Relaxed crystal structures

LiPbCl3 (Pnma), relaxed in r2SCAN+rVV10:
{"group": "Pnma", "cell": {"a": 12.706, "b": 3.917, "c": 9.457}, "sites": [["Li", "4c", -0.0024, 0.25, 0.3133], ["Pb", "4c", 0.2765, 0.25, 0.4666], ["Cl", "4c", 0.0945, 0.25, 0.8054], ["Cl", "4c", 0.8925, 0.25, 0.5275], ["Cl", "4c", 0.1624, 0.25, 0.1824]]}

NaPbCl3 (Pnma), relaxed in r2SCAN+rVV10:
{"group": "Pnma", "cell": {"a": 11.077, "b": 4.027, "c": 10.854}, "sites": [["Na", "4c", -0.0094, 0.25, 0.3153], ["Pb", "4c", 0.3022, 0.25, 0.5068], ["Cl", "4c", 0.046, 0.25, 0.8693], ["Cl", "4c", 0.8858, 0.25, 0.559], ["Cl", "4c", 0.2251, 0.25, 0.1992]]}

LiPbCl3 (Ia-3), relaxed in r2SCAN+rVV10:
{"group": "Ia-3", "cell": {"a": 15.9}, "sites": [["Pb", "8a", 0, 0, 0], ["Li", "8b", 0.25, 0.25, 0.25], ["Pb", "24d", 0.1415, 0, 0.25], ["Li", "24d", 0.3713, 0, 0.25], ["Cl", "48e", 0.9672, 0.0685, 0.1623], ["Cl", "48e", 0.3046, 0.2211, 0.4004]]}

KPbCl3 (Pnma), relaxed in r2SCAN+rVV10:
{"group": "Pnma", "cell": {"a": 11.527, "b": 4.306, "c": 11.259}, "sites": [["Pb", "4c", 1.0031, 0.25, 0.3029], ["K", "4c", 0.3037, 0.25, 0.5025], ["Cl", "4c", 0.0424, 0.25, 0.8651], ["Cl", "4c", 0.8916, 0.25, 0.5576], ["Cl", "4c", 0.2251, 0.25, 0.2081]]}
